Relaxed structures from a DFT study of these cases:
- interstitial Si in ZrSi (Cmcm)
- off-center Si on Zr's site in ZrSi (Cmcm)
- interstitial Zr in ZrSi (Cmcm)
- Zr on Si's site in ZrSi (Cmcm)
- Zr vacancy in ZrSi (Cmcm)
- Si vacancy in ZrSi (Cmcm)

They can include metastable forms and reference structures, such as a clean host or a free molecule. Learned potentials proposed many of the starting structures, and made any amorphous part.

A periodic cell (Si96Zr97), relaxed in r2SCAN:
193
Lattice="15.0778 0 0 -7.5389 9.945 -11.2806 -7.5389 9.945 11.2806" pbc="T T T"
Si 1.899 9.202 -10.354
Si -5.597 9.168 -10.287
Si -1.857 9.174 -10.335
Si 5.713 9.051 -10.201
Zr 0.02 8.504 -8.457
Si 1.891 10.723 -8.459
Zr -3.726 8.493 -8.434
Zr 3.761 8.499 -8.436
Zr 7.598 8.491 -8.396
Si -5.57 10.704 -8.386
Si -1.848 10.721 -8.449
Si 5.715 10.712 -8.406
Zr -1.876 6.417 -6.572
Zr 1.878 6.419 -6.578
Zr 5.628 6.425 -6.596
Zr 9.411 6.419 -6.591
Si -1.857 9.174 -6.567
Si 1.886 9.178 -6.57
Si 5.663 9.167 -6.557
Zr 0.017 11.395 -6.573
Zr 3.778 11.384 -6.575
Si -5.613 9.164 -6.539
Zr -7.505 11.383 -6.541
Zr -3.725 11.396 -6.548
Si 0.009 5.748 -4.686
Si 3.763 5.747 -4.704
Si -3.778 5.775 -4.712
Si 7.492 5.783 -4.716
Zr -3.749 8.507 -4.687
Zr 0.012 8.505 -4.689
Zr 3.768 8.505 -4.695
Zr 7.543 8.515 -4.69
Si -5.632 10.726 -4.68
Si -1.863 10.723 -4.685
Si 1.892 10.723 -4.693
Si 5.658 10.722 -4.69
Zr -9.423 13.469 -4.697
Zr -5.639 13.479 -4.687
Zr -1.87 13.483 -4.683
Zr 1.89 13.474 -4.697
Si -11.312 15.684 -4.701
Si -7.542 15.657 -4.699
Si -3.754 15.719 -4.688
Si 0.008 15.704 -4.69
Si 0.029 4.204 -2.793
Si 3.773 4.199 -2.817
Si 7.516 4.204 -2.842
Si 11.311 4.256 -2.817
Zr -1.872 6.422 -2.807
Zr 1.903 6.424 -2.815
Zr 5.642 6.423 -2.819
Zr 9.417 6.422 -2.827
Si -5.653 9.172 -2.819
Si -1.88 9.172 -2.815
Si 1.892 9.175 -2.816
Si 5.653 9.175 -2.819
Zr -7.539 11.39 -2.818
Zr -3.767 11.4 -2.817
Zr 0.006 11.39 -2.817
Zr 3.772 11.391 -2.817
Si -7.543 14.139 -2.815
Si 0.01 14.139 -2.819
Si 3.772 14.14 -2.817
Si -3.766 14.157 -2.817
Zr -9.43 16.354 -2.822
Zr -5.663 16.371 -2.83
Zr -1.87 16.372 -2.805
Zr 1.897 16.354 -2.813
Zr 9.43 3.548 -0.961
Si -1.901 10.726 -0.954
Zr -5.663 13.483 -0.951
Zr -7.521 18.466 -0.958
Zr 1.919 3.535 -0.91
Zr 5.659 3.531 -0.943
Si 3.782 5.747 -0.931
Si 7.536 5.748 -0.948
Si -3.755 5.776 -0.922
Si 0.053 5.784 -0.918
Zr -3.784 8.508 -0.948
Zr 0.002 8.515 -0.944
Zr 3.776 8.506 -0.94
Zr 7.533 8.504 -0.946
Si -5.67 10.723 -0.949
Si 1.887 10.722 -0.944
Si 5.653 10.723 -0.942
Zr -9.423 13.474 -0.938
Zr -1.894 13.479 -0.948
Zr 1.89 13.469 -0.937
Si -11.299 15.684 -0.933
Si -7.541 15.704 -0.944
Si -3.779 15.72 -0.946
Si 0.009 15.657 -0.936
Zr -11.28 18.44 -0.922
Zr 0.114 18.365 -0.879
Zr -3.724 18.474 -0.913
Zr -1.72 3.657 -0.776
Zr 7.575 1.44 0.918
Si 7.55 4.196 0.936
Zr 5.667 6.419 0.943
Zr 9.42 6.417 0.937
Si -5.676 9.174 0.932
Si -1.92 9.164 0.905
Si 1.882 9.167 0.922
Si 5.659 9.178 0.935
Zr -7.55 11.395 0.939
Zr -3.808 11.396 0.913
Zr -0.028 11.383 0.906
Zr 3.767 11.384 0.94
Si -0.008 14.125 0.93
Si 3.774 14.137 0.944
Si -7.541 14.152 0.936
Si -3.8 14.151 0.919
Zr -1.888 16.32 0.94
Zr -9.417 16.36 0.944
Zr -5.66 16.378 0.933
Zr 3.815 1.444 0.97
Zr 11.385 1.408 1.016
Si 0.099 4.225 1.017
Si 3.8 4.2 0.96
Si 11.32 4.183 0.956
Zr -1.866 6.42 0.956
Zr 1.917 6.425 0.961
Zr 1.903 16.344 0.952
Zr 0.151 1.471 1.098
Zr -1.855 3.526 2.844
Zr 5.679 3.53 2.833
Zr 9.428 3.529 2.824
Si -3.773 5.74 2.816
Si 3.799 5.747 2.835
Si 7.544 5.747 2.823
Si 0.019 5.755 2.846
Zr -3.807 8.493 2.799
Zr -0.053 8.491 2.762
Zr 3.784 8.499 2.802
Zr 7.524 8.504 2.822
Si -5.685 10.721 2.815
Si -1.964 10.704 2.751
Si 1.829 10.712 2.771
Si 5.654 10.724 2.825
Zr -9.422 13.474 2.822
Zr -5.673 13.475 2.813
Zr -1.934 13.472 2.776
Zr 1.861 13.471 2.802
Si -11.299 15.685 2.83
Si -7.538 15.692 2.823
Si -3.792 15.692 2.811
Si -0.013 15.699 2.8
Zr 1.94 3.527 2.871
Zr -0.145 11.417 4.547
Si 1.832 9.052 4.567
Zr 3.699 11.353 4.631
Si -0.092 14.169 4.63
Si 0.014 4.18 4.716
Si 3.806 4.206 4.727
Si 7.547 4.207 4.71
Si 11.31 4.192 4.702
Zr -1.897 6.399 4.694
Zr 1.894 6.375 4.706
Zr 5.666 6.433 4.714
Zr 9.423 6.416 4.702
Si -5.676 9.174 4.701
Si -1.936 9.168 4.653
Si 5.645 9.202 4.719
Zr -7.569 11.385 4.728
Zr -3.809 11.389 4.676
Si -7.544 14.141 4.71
Si -3.794 14.145 4.686
Si 3.764 14.128 4.69
Si 1.486 10.498 6.293
Zr 1.727 13.599 6.422
Zr -0.108 8.421 6.525
Si -1.94 10.709 6.537
Zr -3.792 8.495 6.568
Zr 3.729 8.529 6.559
Zr 7.527 8.521 6.604
Si -5.661 10.72 6.583
Zr -9.424 13.493 6.608
Zr -5.653 13.476 6.589
Zr -1.913 13.48 6.556
Si 5.563 10.783 6.685
Zr 3.046 11.655 7.656
Si -1.905 9.17 8.447
Si 1.812 9.167 8.388
Zr -0.08 11.38 8.412
Si -5.628 9.17 8.48
Si 5.732 9.167 8.538
Zr -7.453 11.38 8.515
Zr -3.766 11.385 8.463
Zr 4.501 11.659 9.275
Si 1.982 10.783 10.242
Si -1.873 10.72 10.344
Si -5.593 10.71 10.39
Si 6.059 10.495 10.633

A periodic cell (Si96Zr97), relaxed in r2SCAN:
193
Lattice="15.0778 0 0 -7.5389 9.945 -11.2806 -7.5389 9.945 11.2806" pbc="T T T"
Si -5.646 9.172 -10.331
Si -1.893 9.172 -10.331
Si 1.859 9.154 -10.286
Si 5.68 9.154 -10.286
Zr -3.769 8.489 -8.448
Zr -0.023 8.49 -8.436
Zr 3.769 8.508 -8.441
Zr 7.562 8.49 -8.436
Si -5.634 10.71 -8.435
Si -1.905 10.71 -8.435
Si 1.826 10.713 -8.406
Si 5.713 10.713 -8.406
Zr -1.885 6.403 -6.576
Zr 1.88 6.41 -6.578
Zr 5.659 6.41 -6.578
Zr 9.424 6.403 -6.576
Si -5.643 9.162 -6.561
Si -1.896 9.162 -6.561
Si 1.875 9.161 -6.56
Si 5.664 9.161 -6.56
Zr -3.769 11.38 -6.557
Zr 3.769 11.379 -6.57
Zr -7.518 11.382 -6.549
Zr -0.021 11.382 -6.549
Si -0.003 5.743 -4.699
Si 3.769 5.744 -4.706
Si 7.542 5.743 -4.699
Si -3.769 5.766 -4.72
Zr -3.769 8.503 -4.682
Zr -0.004 8.502 -4.69
Zr 3.769 8.501 -4.694
Zr 7.543 8.502 -4.69
Si -5.649 10.716 -4.683
Si -1.89 10.716 -4.683
Si 1.881 10.719 -4.691
Si 5.658 10.719 -4.691
Zr -9.427 13.468 -4.696
Zr -5.656 13.466 -4.682
Zr -1.883 13.466 -4.682
Zr 1.888 13.468 -4.696
Si -11.308 15.685 -4.701
Si -7.548 15.671 -4.698
Si -3.769 15.665 -4.688
Si 0.01 15.671 -4.698
Si 0.031 4.212 -2.827
Si 3.769 4.201 -2.823
Si 7.508 4.212 -2.827
Si 11.308 4.395 -2.82
Zr -1.869 6.44 -2.803
Zr 1.897 6.426 -2.826
Zr 5.642 6.426 -2.826
Zr 9.408 6.44 -2.803
Si -5.654 9.183 -2.813
Si -1.885 9.183 -2.813
Si 1.886 9.176 -2.82
Si 5.653 9.176 -2.82
Zr -7.539 11.391 -2.817
Zr -3.769 11.396 -2.815
Zr 0 11.391 -2.817
Zr 3.769 11.392 -2.822
Si -7.546 14.138 -2.811
Si -3.769 14.142 -2.805
Si 0.007 14.138 -2.811
Si 3.769 14.143 -2.816
Zr -5.667 16.336 -2.83
Zr -1.872 16.336 -2.83
Zr -9.43 16.357 -2.819
Zr 1.891 16.357 -2.819
Zr 11.308 2.156 -1.562
Zr 1.903 3.538 -0.932
Zr 5.636 3.538 -0.932
Si -3.769 5.825 -0.906
Si 0.05 5.784 -0.921
Si 3.769 5.752 -0.936
Si 7.489 5.784 -0.921
Zr -3.769 8.537 -0.938
Zr 0.005 8.52 -0.943
Zr 3.769 8.509 -0.945
Zr 7.534 8.52 -0.943
Si -5.655 10.734 -0.947
Si -1.884 10.734 -0.947
Si 1.886 10.728 -0.947
Si 5.652 10.728 -0.947
Zr -9.427 13.476 -0.936
Zr -5.655 13.484 -0.938
Zr -1.884 13.484 -0.938
Zr 1.888 13.476 -0.936
Si -11.308 15.692 -0.936
Si -7.543 15.694 -0.938
Si -3.769 15.726 -0.941
Si 0.004 15.694 -0.938
Zr -11.308 18.449 -0.939
Zr -7.547 18.445 -0.934
Zr 0.008 18.445 -0.934
Zr -3.769 18.512 -0.949
Zr -1.685 3.671 -0.828
Zr 9.224 3.671 -0.828
Si 11.308 4.162 0.925
Si -5.648 9.177 0.921
Si -1.891 9.177 0.921
Si 1.881 9.177 0.923
Si 5.658 9.177 0.923
Zr -7.531 11.397 0.923
Zr -3.769 11.404 0.919
Zr -0.008 11.397 0.923
Zr 3.769 11.388 0.937
Si -7.541 14.146 0.938
Si 0.003 14.146 0.938
Si 3.769 14.142 0.944
Si -3.769 14.16 0.929
Zr -9.429 16.357 0.948
Zr -5.658 16.363 0.943
Zr -1.881 16.363 0.943
Zr 1.89 16.357 0.948
Zr 3.769 1.441 0.952
Zr 0.05 1.453 0.994
Zr 7.489 1.453 0.994
Si 0.085 4.227 1.001
Si 3.769 4.202 0.96
Si 7.454 4.227 1.001
Zr -1.873 6.42 0.956
Zr 1.903 6.43 0.958
Zr 5.636 6.43 0.958
Zr 9.412 6.42 0.956
Zr 11.308 1.406 1.132
Zr -1.864 3.533 2.833
Zr 9.403 3.533 2.833
Si -3.769 5.738 2.814
Si 3.769 5.74 2.84
Si 0.013 5.754 2.844
Si 7.526 5.754 2.844
Zr -3.769 8.495 2.798
Zr -0.023 8.501 2.789
Zr 3.769 8.5 2.798
Zr 7.562 8.501 2.789
Si -5.628 10.717 2.784
Si -1.911 10.717 2.784
Si 1.861 10.715 2.784
Si 5.678 10.715 2.784
Zr -9.421 13.467 2.817
Zr -5.649 13.481 2.809
Zr -1.89 13.481 2.809
Zr 1.882 13.467 2.817
Si -11.308 15.677 2.83
Si -7.54 15.686 2.822
Si -3.769 15.702 2.819
Si 0.001 15.686 2.822
Zr 1.908 3.521 2.859
Zr 5.631 3.521 2.859
Si 1.845 9.122 4.624
Si 5.694 9.122 4.624
Zr 3.769 11.347 4.642
Zr -7.477 11.391 4.628
Zr -0.062 11.391 4.628
Si 0.004 4.186 4.716
Si 3.769 4.187 4.731
Si 7.535 4.186 4.716
Si 11.308 4.191 4.7
Zr -1.892 6.409 4.699
Zr 1.88 6.391 4.706
Zr 5.659 6.391 4.706
Zr 9.431 6.409 4.699
Si -5.633 9.17 4.674
Si -1.906 9.17 4.674
Zr -3.769 11.39 4.684
Si -7.542 14.135 4.701
Si -3.769 14.145 4.69
Si 0.003 14.135 4.701
Si 3.769 14.118 4.705
Si 1.697 10.662 6.41
Si 5.842 10.662 6.41
Zr 3.769 8.421 6.481
Zr -0.051 8.464 6.541
Zr 7.59 8.464 6.541
Zr -3.769 8.499 6.572
Si -5.641 10.715 6.566
Si -1.898 10.715 6.566
Zr -9.431 13.445 6.594
Zr 1.892 13.445 6.594
Zr -5.646 13.471 6.572
Zr -1.893 13.471 6.572
Zr 3.769 10.959 7.804
Si 1.826 9.111 8.407
Si 5.713 9.111 8.407
Zr -7.546 11.386 8.447
Zr 0.007 11.386 8.447
Si -5.652 9.175 8.455
Si -1.887 9.175 8.455
Zr -3.769 11.39 8.456
Si -5.651 10.721 10.343
Si -1.888 10.721 10.343
Si 1.782 10.63 10.403
Si 5.757 10.63 10.403

A periodic cell (Si96Zr97), relaxed in r2SCAN:
193
Lattice="15.0778 0 0 -7.5389 9.945 -11.2806 -7.5389 9.945 11.2806" pbc="T T T"
Si 1.886 9.168 -10.364
Si -5.741 10.691 -8.628
Si -1.769 10.703 -8.579
Si 5.561 10.687 -8.571
Zr -3.779 8.507 -8.521
Zr 0.017 8.493 -8.481
Zr 3.751 8.482 -8.485
Zr 7.5 8.484 -8.537
Si 1.903 10.711 -8.481
Zr -3.76 11.371 -7.053
Zr -7.681 11.403 -6.907
Si -5.71 9.221 -6.653
Zr -1.895 6.444 -6.58
Zr 1.884 6.418 -6.576
Zr 5.654 6.411 -6.585
Zr 9.414 6.43 -6.595
Si -1.893 9.193 -6.635
Si 1.89 9.171 -6.583
Si 5.644 9.177 -6.624
Zr 0.032 11.385 -6.613
Zr 3.79 11.37 -6.58
Si 7.546 5.726 -4.7
Si -3.79 5.816 -4.7
Si -0.011 5.766 -4.7
Si 3.772 5.757 -4.7
Zr 7.509 8.431 -4.7
Zr -0.016 8.516 -4.7
Zr 3.791 8.513 -4.7
Zr -3.814 8.631 -4.7
Si -1.797 10.71 -4.7
Si 1.901 10.724 -4.7
Si 5.795 10.719 -4.7
Zr -6.174 10.948 -4.7
Si -3.83 11.773 -4.7
Zr -9.374 13.453 -4.7
Zr -1.859 13.491 -4.7
Zr 1.909 13.47 -4.7
Zr -5.619 13.691 -4.7
Si -11.296 15.679 -4.7
Si -7.564 15.712 -4.7
Si -3.741 15.722 -4.7
Si 0.014 15.695 -4.7
Si -0.01 4.208 -2.831
Si 3.769 4.197 -2.83
Si 7.542 4.198 -2.825
Si 11.303 4.229 -2.838
Zr -1.895 6.444 -2.82
Zr 1.884 6.418 -2.825
Zr 5.654 6.411 -2.815
Zr 9.414 6.43 -2.806
Si -1.893 9.193 -2.766
Si 1.89 9.171 -2.817
Si 5.644 9.177 -2.776
Zr 0.032 11.385 -2.788
Zr 3.79 11.37 -2.82
Si 0.021 14.135 -2.809
Si 3.793 14.128 -2.818
Si -7.544 14.16 -2.791
Si -3.738 14.162 -2.76
Zr -9.425 16.359 -2.812
Zr -5.648 16.36 -2.808
Zr -1.874 16.355 -2.811
Zr 1.895 16.353 -2.824
Si -5.71 9.221 -2.748
Zr -7.681 11.403 -2.493
Zr -3.76 11.371 -2.348
Zr -1.901 3.536 -0.968
Zr 1.878 3.526 -0.963
Zr 5.661 3.525 -0.957
Zr 9.43 3.536 -0.964
Si -0.009 5.748 -0.951
Zr -11.303 18.443 -0.97
Zr -7.529 18.442 -0.961
Zr -3.783 18.44 -0.967
Zr -0.018 18.439 -0.981
Si 3.769 5.738 -0.945
Si 7.54 5.743 -0.94
Si -3.776 5.762 -0.944
Zr -3.779 8.507 -0.88
Zr 0.017 8.493 -0.919
Zr 3.751 8.482 -0.915
Zr 7.5 8.484 -0.864
Si 1.903 10.711 -0.919
Zr -9.437 13.464 -0.9
Zr -5.667 13.473 -0.882
Zr -1.85 13.476 -0.889
Zr 1.899 13.469 -0.928
Si -11.308 15.685 -0.938
Si -7.545 15.696 -0.927
Si -3.766 15.699 -0.917
Si 0.008 15.686 -0.935
Si -5.741 10.691 -0.773
Si -1.769 10.703 -0.821
Si 5.561 10.687 -0.83
Zr -0.049 1.439 0.844
Zr 3.778 1.428 0.866
Zr 7.581 1.446 0.884
Zr 11.282 1.449 0.889
Si -0.013 4.195 0.91
Si 3.77 4.186 0.913
Si 7.557 4.194 0.919
Si 11.303 4.204 0.92
Zr -1.886 6.408 0.94
Zr 1.881 6.411 0.929
Zr 5.656 6.403 0.939
Zr -1.883 16.348 0.941
Zr -9.425 16.353 0.94
Zr 1.883 16.352 0.929
Si -13.212 19.089 0.862
Si -9.404 19.095 0.889
Si -1.917 19.095 0.881
Zr 9.422 6.407 0.951
Si -5.673 9.144 1.018
Si -1.865 9.15 0.991
Si 1.886 9.168 0.964
Si 5.622 9.15 0.999
Zr -7.588 11.384 1.036
Zr -3.761 11.373 1.014
Zr 0.042 11.391 0.996
Zr 3.743 11.394 0.991
Si -7.552 14.14 0.97
Si -3.769 14.131 0.967
Si 0.018 14.139 0.961
Si 3.764 14.149 0.96
Zr -5.658 16.356 0.951
Zr -1.898 3.519 2.78
Zr 1.872 3.528 2.762
Zr 5.689 3.531 2.769
Zr 9.438 3.524 2.808
Si -3.769 5.74 2.819
Si 7.547 5.741 2.815
Si -0.006 5.751 2.807
Si 3.773 5.754 2.797
Zr -3.764 8.498 2.85
Zr 0.01 8.497 2.841
Zr 3.755 8.495 2.847
Zr -9.44 13.481 2.848
Zr -5.661 13.471 2.843
Zr -1.878 13.47 2.837
Zr 1.891 13.481 2.844
Si -11.315 15.707 2.824
Si -7.547 15.693 2.831
Si -3.77 15.683 2.826
Si 0.001 15.688 2.82
Zr 7.521 8.494 2.861
Si -5.666 10.72 2.869
Si -1.864 10.716 2.856
Si 1.888 10.712 2.859
Si 5.623 10.718 2.869
Si 3.801 4.217 4.64
Si -0.005 4.215 4.671
Si 7.559 4.19 4.69
Si 11.331 4.183 4.699
Zr -1.886 6.414 4.692
Zr 1.891 6.415 4.688
Zr 5.665 6.41 4.691
Zr 9.433 6.408 4.704
Si -5.656 9.163 4.72
Si -1.879 9.168 4.714
Si 1.883 9.172 4.717
Si 5.641 9.169 4.721
Zr -7.552 11.396 4.723
Zr -3.766 11.388 4.715
Zr 0.006 11.394 4.718
Zr 3.759 11.406 4.722
Si -3.77 14.142 4.71
Si 0.003 14.143 4.706
Si -7.548 14.153 4.712
Si 3.764 14.174 4.718
Zr -3.765 8.496 6.58
Zr 0 8.507 6.58
Zr 3.763 8.506 6.58
Zr 7.534 8.499 6.58
Si -5.656 10.726 6.58
Si -1.881 10.721 6.58
Si 1.882 10.724 6.58
Si 5.643 10.73 6.58
Zr -9.435 13.492 6.58
Zr -5.661 13.481 6.58
Zr -1.883 13.476 6.58
Zr 1.887 13.485 6.58
Si -5.656 9.163 8.441
Si -1.879 9.168 8.447
Si 1.883 9.172 8.443
Si 5.641 9.169 8.439
Zr -7.552 11.396 8.438
Zr -3.766 11.388 8.446
Zr 0.006 11.394 8.443
Zr 3.759 11.406 8.439
Si -5.666 10.72 10.291
Si -1.864 10.716 10.304
Si 1.888 10.712 10.301
Si 5.623 10.718 10.292

A periodic cell (Si97Zr96), relaxed in r2SCAN:
193
Lattice="15.0778 0 0 -7.5389 9.945 -11.2806 -7.5389 9.945 11.2806" pbc="T T T"
Si -5.651 9.173 -10.334
Si -1.888 9.173 -10.334
Si 1.87 9.191 -10.276
Si 5.669 9.191 -10.276
Zr -3.769 8.496 -8.452
Zr -0.025 8.491 -8.434
Zr 3.769 8.506 -8.406
Zr 7.564 8.491 -8.434
Si -5.633 10.712 -8.437
Si -1.905 10.712 -8.437
Si 1.766 10.702 -8.346
Si 5.773 10.702 -8.346
Zr -1.884 6.411 -6.587
Zr 1.882 6.41 -6.576
Zr 5.657 6.41 -6.576
Zr 9.423 6.411 -6.587
Si -5.642 9.167 -6.559
Si -1.897 9.167 -6.559
Zr -3.769 11.39 -6.558
Si 1.864 9.151 -6.53
Si 5.675 9.151 -6.53
Zr -7.494 11.392 -6.525
Zr -0.045 11.392 -6.525
Zr 3.769 11.374 -6.535
Si -3.769 5.747 -4.718
Si 0.002 5.745 -4.707
Si 3.769 5.747 -4.701
Si 7.537 5.745 -4.707
Zr -3.769 8.491 -4.686
Zr -0.015 8.497 -4.679
Zr 3.769 8.502 -4.678
Zr 7.554 8.497 -4.679
Si -5.635 10.714 -4.672
Si -1.904 10.714 -4.672
Si 1.868 10.719 -4.67
Si 5.671 10.719 -4.67
Zr -9.417 13.472 -4.686
Zr -5.643 13.481 -4.681
Zr -1.896 13.481 -4.681
Zr 1.878 13.472 -4.686
Si -11.308 15.688 -4.695
Si -7.536 15.692 -4.695
Si -3.769 15.706 -4.699
Si -0.003 15.692 -4.695
Si 11.308 4.196 -2.861
Si 0.017 4.194 -2.836
Si 3.769 4.196 -2.826
Si 7.522 4.194 -2.836
Zr -1.888 6.399 -2.824
Zr 1.885 6.413 -2.82
Zr 5.654 6.413 -2.82
Zr 9.427 6.399 -2.824
Si -5.646 9.164 -2.807
Si -1.893 9.164 -2.807
Si 1.879 9.167 -2.808
Si 5.66 9.167 -2.808
Zr -7.527 11.393 -2.806
Zr -3.769 11.399 -2.804
Zr -0.012 11.393 -2.806
Zr 3.769 11.388 -2.812
Si -7.533 14.149 -2.812
Si -0.006 14.149 -2.812
Si 3.769 14.142 -2.815
Si -3.769 14.171 -2.807
Zr -9.424 16.363 -2.818
Zr -5.654 16.385 -2.825
Zr -1.884 16.385 -2.825
Zr 1.885 16.363 -2.818
Si 11.308 1.824 -0.94
Zr -1.835 3.54 -0.94
Zr 1.894 3.53 -0.94
Zr 5.645 3.53 -0.94
Zr 9.373 3.54 -0.94
Si -3.769 5.725 -0.94
Si 3.769 5.744 -0.94
Si 0.008 5.751 -0.94
Si 7.531 5.751 -0.94
Zr -3.769 8.487 -0.94
Zr -0.006 8.498 -0.94
Zr 3.769 8.501 -0.94
Zr 7.544 8.498 -0.94
Si -5.648 10.722 -0.94
Si -1.891 10.722 -0.94
Si 1.881 10.724 -0.94
Si 5.658 10.724 -0.94
Zr -9.419 13.479 -0.94
Zr -5.647 13.49 -0.94
Zr -1.892 13.49 -0.94
Zr 1.881 13.479 -0.94
Si -11.308 15.695 -0.94
Si -7.533 15.704 -0.94
Si -0.006 15.704 -0.94
Si -3.769 15.757 -0.94
Zr -11.308 18.449 -0.94
Zr -7.533 18.454 -0.94
Zr -0.006 18.454 -0.94
Zr -3.769 18.578 -0.94
Zr 3.769 1.441 0.947
Si 3.769 4.196 0.946
Zr -1.888 6.399 0.944
Zr 1.885 6.413 0.94
Zr 5.654 6.413 0.94
Zr 9.427 6.399 0.944
Si -5.646 9.164 0.927
Si -1.893 9.164 0.927
Si 1.879 9.167 0.928
Si 5.66 9.167 0.928
Zr -7.527 11.393 0.926
Zr -3.769 11.399 0.924
Zr -0.012 11.393 0.926
Zr 3.769 11.388 0.932
Si -7.533 14.149 0.932
Si -0.006 14.149 0.932
Si 3.769 14.142 0.935
Si -3.769 14.171 0.927
Zr -9.424 16.363 0.938
Zr -5.654 16.385 0.945
Zr -1.884 16.385 0.945
Zr 1.885 16.363 0.938
Zr 0.036 1.442 0.977
Zr 7.503 1.442 0.977
Si 0.017 4.194 0.955
Si 7.522 4.194 0.955
Si 11.308 4.196 0.981
Zr 11.308 1.418 1.406
Zr 1.895 3.527 2.836
Zr 5.644 3.527 2.836
Si -3.769 5.747 2.838
Si 0.002 5.745 2.827
Si 3.769 5.747 2.821
Si 7.537 5.745 2.827
Zr -3.769 8.491 2.806
Zr -0.015 8.497 2.799
Zr 3.769 8.502 2.798
Zr 7.554 8.497 2.799
Si -5.635 10.714 2.792
Si -1.904 10.714 2.792
Si 1.868 10.719 2.79
Si 5.671 10.719 2.79
Zr -9.417 13.472 2.806
Zr -5.643 13.481 2.801
Zr -1.896 13.481 2.801
Zr 1.878 13.472 2.806
Si -11.308 15.688 2.815
Si -7.536 15.692 2.815
Si -3.769 15.706 2.819
Si -0.003 15.692 2.815
Zr -1.86 3.526 2.861
Zr 9.399 3.526 2.861
Zr -7.494 11.392 4.645
Zr -0.045 11.392 4.645
Si 0.014 4.196 4.72
Si 3.769 4.204 4.714
Si 7.525 4.196 4.72
Si 11.308 4.189 4.72
Zr -1.884 6.411 4.707
Zr 1.882 6.41 4.696
Zr 5.657 6.41 4.696
Zr 9.423 6.411 4.707
Si -5.642 9.167 4.679
Si -1.897 9.167 4.679
Si 1.864 9.151 4.65
Si 5.675 9.151 4.65
Zr -3.769 11.39 4.678
Zr 3.769 11.374 4.655
Si -7.525 14.141 4.68
Si -3.769 14.149 4.687
Si -0.014 14.141 4.68
Si 3.769 14.134 4.681
Zr 3.769 8.506 6.526
Si 1.766 10.702 6.465
Si 5.773 10.702 6.465
Zr -9.399 13.471 6.54
Zr 1.86 13.471 6.54
Zr -3.769 8.496 6.572
Zr -0.025 8.491 6.554
Zr 7.564 8.491 6.554
Si -5.633 10.712 6.557
Si -1.905 10.712 6.557
Zr -5.644 13.472 6.564
Zr -1.895 13.472 6.564
Zr 3.769 11.363 7.995
Si 1.87 9.191 8.396
Si 5.669 9.191 8.396
Zr -7.503 11.387 8.423
Zr -0.036 11.387 8.423
Si -5.651 9.173 8.454
Si -1.888 9.173 8.454
Zr -3.769 11.386 8.454
Si -5.65 10.723 10.341
Si -1.889 10.723 10.341
Si 1.763 10.686 10.341
Si 5.776 10.686 10.341
